Relaxed surfaces of TeTi6S14 (R-3)

Miller indices refer to the conventional cell with roughly a = 9.1 Å, c = 18.2 Å. A slab's termination, or an adsorbate's site, needn't be the most stable one. Unless it was free, the lattice is the bulk crystal's, which may come from another functional.

A (0001) slab (28 S, 2 Te and 12 Ti atoms), relaxed in r2SCAN+rVV10:
42
Lattice="9.1986 0 0 -4.5993 7.9663 0 0 0 23.8821" pbc="T T F"
S 0.692 2.033 7.34
S -3.185 6.351 7.34
S 2.493 7.549 7.34
S 3.925 0.751 7.366
S 6.586 3.023 7.366
S 3.288 4.192 7.366
S 0 5.311 7.386
Te 0 0 8.723
Ti 5.882 1.192 8.723
Ti 2.691 2.277 8.723
Ti 5.225 4.498 8.723
Ti -0.652 3.478 8.822
Ti 1.913 5.662 8.822
Ti -1.261 6.792 8.822
S 4.599 2.655 10.149
S 2.094 0.419 10.177
S 7.789 1.604 10.177
S 1.308 3.769 10.164
S -1.989 4.948 10.164
S 3.915 5.943 10.177
S 0.681 7.215 10.164
S 1.989 0.362 13.718
S 7.89 1.541 13.718
S 4.599 2.655 13.733
S 1.41 3.707 13.705
S -2.094 4.892 13.705
S 3.919 6.063 13.718
S 0.684 7.334 13.705
Ti 0.652 1.833 15.06
Ti -3.338 6.485 15.06
Ti 2.686 7.615 15.06
Ti 3.973 0.813 15.16
Ti 6.508 3.034 15.16
Ti 3.317 4.119 15.16
Te 0 5.311 15.159
S 0 0 16.496
S 5.911 1.119 16.517
S 2.613 2.288 16.517
S -0.692 3.278 16.542
S 5.274 4.56 16.517
S 2.106 5.728 16.542
S -1.415 6.926 16.542
